Relaxed structures from a DFT study of CHCHC adsorbed on Si-terminated Mo3Si(110)

They can include metastable forms and reference structures, such as a clean host or a free molecule. Learned potentials proposed many of the starting structures, and made any amorphous part.

A slab (C3H2Mo48Si24), relaxed in rev-vdW-DF2 with the first 32 atoms held:
77
Lattice="11.9807 0 0 -3.9936 11.2955 0 0 0 22.5" pbc="T T F"
Si 5.99 0 6
Si 9.984 1.412 6
Si 1.997 2.824 6
Si 5.99 4.236 6
Si -1.997 5.648 6
Si 1.997 7.06 6
Si 5.99 8.472 6
Si -1.997 9.884 6
Mo 0.499 0.706 6.865
Mo 3.494 0.706 6.865
Mo -0.499 3.53 6.865
Mo 8.486 3.53 6.865
Mo 4.493 6.354 6.865
Mo 7.488 6.354 6.865
Mo 0.499 9.178 6.865
Mo 3.494 9.178 6.865
Mo 7.987 0.706 7.729
Mo 5.99 2.118 7.729
Mo 3.994 3.53 7.729
Mo 1.997 4.942 7.729
Mo 0 6.354 7.729
Mo -1.997 7.766 7.729
Mo 7.987 9.178 7.729
Mo 5.99 10.589 7.729
Mo 1.498 2.118 8.594
Mo 10.483 2.118 8.594
Mo 6.489 4.942 8.594
Mo 9.485 4.942 8.594
Mo 2.496 7.766 8.594
Mo 5.491 7.766 8.594
Mo -1.498 10.589 8.594
Mo 1.498 10.589 8.594
Si 0.014 0.012 9.444
Si 3.979 1.399 9.438
Si 7.992 2.831 9.427
Si -0.004 4.234 9.434
Si 3.997 5.663 9.441
Si 7.975 7.046 9.441
Si 3.992 9.874 9.421
Si 0 8.47 9.453
Mo 9.423 0.617 10.315
Mo 6.548 0.798 10.32
Mo 5.427 3.443 10.317
Mo 2.541 3.62 10.314
Mo -1.459 6.415 10.33
Mo -2.527 9.088 10.321
Mo 6.548 9.264 10.316
Mo 1.438 6.296 10.358
Mo 9.966 3.513 11.137
Mo 2.004 9.211 11.109
Mo 1.995 0.711 11.175
Mo -0.005 2.112 11.168
Mo 7.958 4.911 11.158
Mo 5.98 6.349 11.159
Mo 4.007 7.79 11.152
Mo 0.002 10.61 11.167
Mo 4.434 2.052 12.109
Mo 7.529 2.181 12.104
Mo 0.368 4.877 12.124
Mo 3.548 4.997 12.098
Mo 8.413 7.693 12.066
Mo 4.449 10.528 12.11
Mo 7.542 10.643 12.108
Mo -0.415 7.866 12.197
Si 6.032 0.06 12.687
Si 9.938 1.341 12.684
Si 2.02 2.917 12.695
Si 5.924 4.16 12.694
Si 9.869 5.648 12.746
Si 2.113 7.027 12.747
Si 6.035 8.538 12.69
Si -2.031 9.795 12.716
C -0.515 6.014 13.627
C 1.064 7.776 14.087
C -0.138 7.128 14.428
H 1.364 8.694 14.602
H -0.793 7.521 15.215

A slab (C3H2Mo48Si24), relaxed in rev-vdW-DF2 with the first 32 atoms held:
77
Lattice="11.9807 0 0 -3.9936 11.2955 0 0 0 22.5" pbc="T T F"
Si 5.99 0 6
Si 9.984 1.412 6
Si 1.997 2.824 6
Si 5.99 4.236 6
Si -1.997 5.648 6
Si 1.997 7.06 6
Si 5.99 8.472 6
Si -1.997 9.884 6
Mo 0.499 0.706 6.865
Mo 3.494 0.706 6.865
Mo -0.499 3.53 6.865
Mo 8.486 3.53 6.865
Mo 4.493 6.354 6.865
Mo 7.488 6.354 6.865
Mo 0.499 9.178 6.865
Mo 3.494 9.178 6.865
Mo 7.987 0.706 7.729
Mo 5.99 2.118 7.729
Mo 3.994 3.53 7.729
Mo 1.997 4.942 7.729
Mo 0 6.354 7.729
Mo -1.997 7.766 7.729
Mo 7.987 9.178 7.729
Mo 5.99 10.589 7.729
Mo 1.498 2.118 8.594
Mo 10.483 2.118 8.594
Mo 6.489 4.942 8.594
Mo 9.485 4.942 8.594
Mo 2.496 7.766 8.594
Mo 5.491 7.766 8.594
Mo -1.498 10.589 8.594
Mo 1.498 10.589 8.594
Si 3.98 1.399 9.437
Si 8.001 2.835 9.438
Si -0.011 4.224 9.434
Si 3.995 5.655 9.431
Si 7.973 7.047 9.434
Si 0.012 8.481 9.439
Si 3.991 9.869 9.43
Si -3.99 11.288 9.447
Mo 9.459 0.628 10.335
Mo 6.557 0.78 10.306
Mo 5.423 3.446 10.314
Mo 2.548 3.61 10.32
Mo 1.44 6.266 10.322
Mo -1.439 6.433 10.323
Mo -2.549 9.097 10.306
Mo 6.543 9.247 10.358
Mo 5.975 6.338 11.149
Mo 0.003 10.605 11.146
Mo 1.969 0.697 11.175
Mo -0.007 2.127 11.161
Mo 9.983 3.55 11.17
Mo 7.982 4.943 11.156
Mo 3.961 7.757 11.153
Mo 1.985 9.187 11.169
Mo 4.443 2.055 12.105
Mo 7.504 2.225 12.062
Mo 0.449 4.883 12.115
Mo 3.526 5.004 12.107
Mo 8.456 7.685 12.056
Mo -0.449 7.85 12.109
Mo 4.463 10.509 12.105
Mo 7.538 10.589 12.257
Si 6.04 0.077 12.695
Si 2.03 2.883 12.69
Si 5.922 4.185 12.69
Si -1.952 5.731 12.697
Si 1.929 6.992 12.696
Si 5.911 8.385 12.723
Si -1.986 9.832 12.686
Si 9.916 1.494 12.758
C 5.858 11.186 13.639
C 7.014 9.085 14.064
C 6.774 10.446 14.43
H 7.74 8.512 14.656
H 7.365 10.912 15.229

A slab (C3H2Mo48Si24), relaxed in rev-vdW-DF2 with the first 32 atoms held:
77
Lattice="11.9807 0 0 -3.9936 11.2955 0 0 0 22.5" pbc="T T F"
Si 5.99 0 6
Si 9.984 1.412 6
Si 1.997 2.824 6
Si 5.99 4.236 6
Si -1.997 5.648 6
Si 1.997 7.06 6
Si 5.99 8.472 6
Si -1.997 9.884 6
Mo 0.499 0.706 6.865
Mo 3.494 0.706 6.865
Mo -0.499 3.53 6.865
Mo 8.486 3.53 6.865
Mo 4.493 6.354 6.865
Mo 7.488 6.354 6.865
Mo 0.499 9.178 6.865
Mo 3.494 9.178 6.865
Mo 7.987 0.706 7.729
Mo 5.99 2.118 7.729
Mo 3.994 3.53 7.729
Mo 1.997 4.942 7.729
Mo 0 6.354 7.729
Mo -1.997 7.766 7.729
Mo 7.987 9.178 7.729
Mo 5.99 10.589 7.729
Mo 1.498 2.118 8.594
Mo 10.483 2.118 8.594
Mo 6.489 4.942 8.594
Mo 9.485 4.942 8.594
Mo 2.496 7.766 8.594
Mo 5.491 7.766 8.594
Mo -1.498 10.589 8.594
Mo 1.498 10.589 8.594
Si 0.008 0.013 9.438
Si 3.992 1.408 9.431
Si 7.998 2.826 9.423
Si -0.011 4.225 9.442
Si 4.003 5.663 9.428
Si 0.002 8.479 9.436
Si 3.988 9.871 9.436
Si 7.975 7.046 9.472
Mo 9.424 0.624 10.317
Mo 6.554 0.786 10.317
Mo 2.551 3.607 10.307
Mo 1.442 6.269 10.306
Mo -1.463 6.434 10.35
Mo -2.565 9.112 10.303
Mo 6.563 9.253 10.323
Mo 5.441 3.457 10.363
Mo 8.019 4.895 11.124
Mo 2.007 0.711 11.156
Mo 0.012 2.112 11.164
Mo 9.991 3.496 11.158
Mo 5.948 6.356 11.157
Mo 3.978 7.77 11.165
Mo 1.997 9.19 11.155
Mo 0.006 10.61 11.152
Mo -0.419 7.884 12.028
Mo 4.427 2.033 12.106
Mo 7.524 2.153 12.101
Mo 0.469 4.883 12.109
Mo 3.51 5.001 12.077
Mo 4.434 10.539 12.113
Mo 7.558 10.671 12.1
Mo 8.335 7.568 12.176
Si 6.031 0.069 12.698
Si 9.939 1.336 12.694
Si 2.043 2.893 12.694
Si 1.94 6.997 12.689
Si 6.009 8.614 12.69
Si -2.058 9.776 12.685
Si 5.953 4.204 12.759
Si -1.872 5.612 12.775
C 7.146 5.717 12.894
C 7.713 6.325 14.078
C 9.107 6.395 14.15
H 7.068 6.719 14.872
H -2.39 6.916 14.984
